Relaxed structures: P63/mmc Ti(10-10) on I41/amd CaCrO4(100)

7 cells of Ti(10-10) on 2 of CaCrO4(100), with [1-21-1] along [01-1]; the film is strained by −0.4% and −4.7% in the plane and +3.0% along its normal. The learned potential PET-MAD placed the film on the substrate, for up to three pairs of terminations. DFT then relaxed up to 6 Å on each side of the interface, with the rest of the substrate held and the rest of the film rigid, and the same atoms of each slab alone.

The interface (Ca20Cr20O80Ti70), relaxed in r2SCAN+rVV10:
190
Lattice="6.2562 7.2173 0 -6.2562 7.2173 0 0 0 43.2" pbc="T T F"
O 2.572 3.602 7.039
O -4.134 7.202 7.038
O 2.122 7.202 7.038
O 2.572 10.819 7.039
O 0.521 2.297 8.216
O 0.517 4.896 8.226
O -2.079 5.907 8.229
O 4.177 5.907 8.229
O -2.082 8.507 8.213
O 4.175 8.507 8.213
O 0.521 9.514 8.216
O 0.517 12.114 8.226
Cr 1.538 3.597 8.269
Cr -3.1 7.206 8.268
Cr 3.156 7.206 8.268
Cr 1.538 10.815 8.269
Ca -1.618 3.598 8.389
Ca -6.203 7.207 8.388
Ca 0.053 7.207 8.388
Ca -1.618 10.815 8.389
O 2.506 3.593 9.609
O -4.069 7.212 9.608
O 2.188 7.213 9.608
O 2.506 10.811 9.609
O -1.007 3.6 10.617
O -0.552 7.22 10.617
O 5.704 7.22 10.617
O -1.007 10.817 10.617
O 0.99 2.306 11.927
Cr -0.006 3.605 11.917
Ca 3.116 3.607 11.896
O 0.987 4.907 11.917
O -2.548 5.914 11.916
O 3.708 5.914 11.916
Ca -4.678 7.215 11.894
Cr -1.556 7.216 11.916
Ca 1.578 7.215 11.894
Cr 4.701 7.216 11.916
O -2.554 8.514 11.92
O 3.702 8.514 11.92
O 0.99 9.524 11.927
Cr -0.006 10.822 11.917
Ca 3.116 10.824 11.896
O 0.988 12.124 11.917
O -1.01 3.609 13.21
O -0.554 7.217 13.21
O 5.702 7.217 13.21
O -1.01 10.826 13.21
O 2.574 3.609 14.2
O -4.138 7.217 14.2
O 2.119 7.217 14.2
O 2.573 10.826 14.2
Ca 0 0 15.509
O 0.554 2.299 15.509
Ca -1.564 3.609 15.509
Cr 1.564 3.609 15.509
O 0.554 4.918 15.509
O -2.119 5.908 15.509
O 4.138 5.908 15.509
Cr -3.128 7.217 15.509
Ca 0 7.217 15.509
Cr 3.128 7.217 15.509
O -2.119 8.527 15.509
O 4.138 8.527 15.509
O 0.554 9.516 15.509
Ca -1.564 10.826 15.509
Cr 1.564 10.826 15.509
O 0.555 12.135 15.509
O 2.574 3.609 16.819
O -4.138 7.217 16.819
O 2.119 7.217 16.819
O 2.573 10.826 16.819
O -1.01 3.609 17.809
O -0.554 7.217 17.809
O 5.702 7.217 17.809
O -1.01 10.826 17.809
O 3.504 8.579 18.892
Ca 3.123 3.628 19.043
Ca -4.676 7.176 19.013
Ca 1.524 7.237 18.98
Cr 4.57 7.332 19.014
Cr 0.027 3.546 19.075
Ca -3.145 3.631 19.102
Cr -1.506 7.208 19.139
Cr -0.041 10.889 19.137
O 1.015 12.168 19.186
O 1.114 2.251 19.258
O -2.504 5.882 19.338
O 3.616 5.975 19.274
O 0.912 9.551 19.297
O 0.972 4.904 19.358
O -2.476 8.554 19.386
O -0.997 3.357 20.413
O -0.357 7.208 20.407
O 5.418 7.55 20.448
O -1.15 11.035 20.467
O -5.034 6.738 21.522
Ca 0.45 1.894 21.617
Ca -0.833 5.296 21.583
Ca -1.229 9.007 21.603
O -3.12 4.403 21.793
Ca -0.897 12.936 21.753
O -3.528 9.572 22.081
O 0.794 9.838 22.333
Cr -3.857 5.981 22.43
O -2.239 6.966 22.512
O 0.719 4.006 22.919
Cr 2.014 10.779 22.879
O -1.439 1.92 23.284
O -0.036 6.655 23.422
Cr -3.259 8.287 23.543
O 3.436 4.979 23.741
Cr 1.512 5.595 23.745
Ti 2.44 3.282 23.776
O -1.849 9.692 23.899
O 1.206 1.629 24.028
O 2.434 7.262 24.039
O -0.295 13.083 24.103
O -3.795 6.679 24.234
Ti -0.264 2.816 24.449
Ti -1.718 6.414 24.454
Ti 3.429 8.799 24.477
Ti -1.198 11.372 24.613
O -1.149 4.55 24.732
O 2.507 10.588 24.724
Ti 1.468 12.368 24.679
Ti 0.688 7.633 24.965
Ti 3.082 5.992 25.545
Ti 5.539 6.854 25.676
Ti -4.468 7.976 25.748
Ti -1.947 9.002 25.788
Ti 0.451 5.061 25.959
Ti -2.392 3.996 26.126
Ti 1.116 10.039 26.109
Ti -1.344 1.856 27.109
Ti 1.386 2.969 27.393
Ti -0.605 7.091 27.355
Ti -2.194 11.258 27.374
Ti 2.228 8.033 27.475
Ti 0.501 12.202 27.51
Ti -3.173 6.055 27.564
Ti -5.463 7.611 28.44
Ti -0.926 4.428 28.492
Ti 1.745 5.507 28.453
Ti 4.457 6.555 28.454
Ti -2.782 8.635 28.46
Ti -0.078 9.574 28.47
Ti 2.668 10.617 28.536
Ti -0.03 2.416 30.067
Ti 2.651 3.447 30.067
Ti -4.499 5.509 30.067
Ti -1.817 6.54 30.067
Ti 0.864 7.571 30.067
Ti 3.545 8.602 30.067
Ti -0.924 11.695 30.067
Ti -2.263 3.96 31.086
Ti 0.418 4.991 31.086
Ti 3.099 6.022 31.086
Ti 5.78 7.053 31.086
Ti -4.051 8.085 31.086
Ti -1.37 9.116 31.086
Ti 1.312 10.147 31.086
Ti -1.369 1.904 32.651
Ti 1.312 2.935 32.651
Ti -3.157 6.028 32.651
Ti -0.476 7.059 32.651
Ti 2.205 8.09 32.651
Ti -2.263 11.183 32.651
Ti 0.418 12.214 32.651
Ti -0.923 4.478 33.69
Ti 1.759 5.509 33.69
Ti 4.44 6.54 33.69
Ti -5.391 7.571 33.69
Ti -2.71 8.602 33.69
Ti -0.029 9.634 33.69
Ti 2.652 10.665 33.69
Ti -0.035 2.408 35.202
Ti 2.646 3.439 35.202
Ti -4.504 5.501 35.202
Ti -1.823 6.532 35.202
Ti 0.859 7.563 35.202
Ti 3.54 8.595 35.202
Ti -0.929 11.688 35.202
Ti -2.269 3.953 36.184
Ti 0.412 4.984 36.184
Ti 3.093 6.015 36.184
Ti 5.774 7.046 36.184
Ti -4.057 8.077 36.184
Ti -1.375 9.108 36.184
Ti 1.306 10.139 36.184

The strained slab of P63/mmc Ti(10-10) alone (Ti70), relaxed in r2SCAN+rVV10:
70
Lattice="6.2562 7.2173 0 -6.2562 7.2173 0 0 0 25.6" pbc="T T F"
Ti -0.473 2.421 7.172
Ti 2.208 3.452 7.172
Ti -2.261 6.545 7.172
Ti 0.42 7.576 7.172
Ti 3.102 8.607 7.172
Ti -1.367 11.7 7.172
Ti 1.314 12.731 7.172
Ti -2.709 3.97 8.113
Ti -0.027 5.001 8.113
Ti 2.654 6.032 8.113
Ti 5.335 7.063 8.113
Ti -4.496 8.094 8.113
Ti -1.815 9.125 8.113
Ti 0.866 10.156 8.113
Ti 0.865 2.939 9.701
Ti -3.603 6.032 9.701
Ti -0.922 7.064 9.701
Ti 1.759 8.095 9.701
Ti 4.44 9.126 9.701
Ti -2.71 11.188 9.701
Ti -0.029 12.219 9.701
Ti -1.369 4.486 10.703
Ti 1.312 5.517 10.703
Ti 3.993 6.548 10.703
Ti -5.838 7.579 10.703
Ti -3.156 8.61 10.703
Ti -0.475 9.641 10.703
Ti 2.206 10.672 10.703
Ti -0.474 2.424 12.292
Ti 2.207 3.455 12.292
Ti -2.262 6.548 12.292
Ti 0.42 7.579 12.292
Ti 3.101 8.61 12.292
Ti -1.368 11.703 12.292
Ti 1.313 12.734 12.292
Ti -2.708 3.968 13.31
Ti -0.026 4.999 13.31
Ti 2.655 6.03 13.31
Ti 5.336 7.061 13.31
Ti -4.495 8.092 13.31
Ti -1.814 9.123 13.31
Ti 0.867 10.154 13.31
Ti 0.868 2.942 14.876
Ti -3.601 6.036 14.876
Ti -0.92 7.067 14.876
Ti 1.761 8.098 14.876
Ti 4.443 9.129 14.876
Ti -2.707 11.191 14.876
Ti -0.026 12.222 14.876
Ti -1.367 4.486 15.915
Ti 1.315 5.517 15.915
Ti 3.996 6.548 15.915
Ti -5.835 7.579 15.915
Ti -3.154 8.61 15.915
Ti -0.473 9.641 15.915
Ti 2.208 10.672 15.915
Ti -0.479 2.416 17.427
Ti 2.202 3.447 17.427
Ti -2.267 6.54 17.427
Ti 0.415 7.571 17.427
Ti 3.096 8.602 17.427
Ti -1.373 11.695 17.427
Ti 1.308 12.726 17.427
Ti -2.713 3.961 18.408
Ti -0.032 4.992 18.408
Ti 2.649 6.023 18.408
Ti 5.33 7.054 18.408
Ti -4.501 8.085 18.408
Ti -1.82 9.116 18.408
Ti 0.862 10.147 18.408
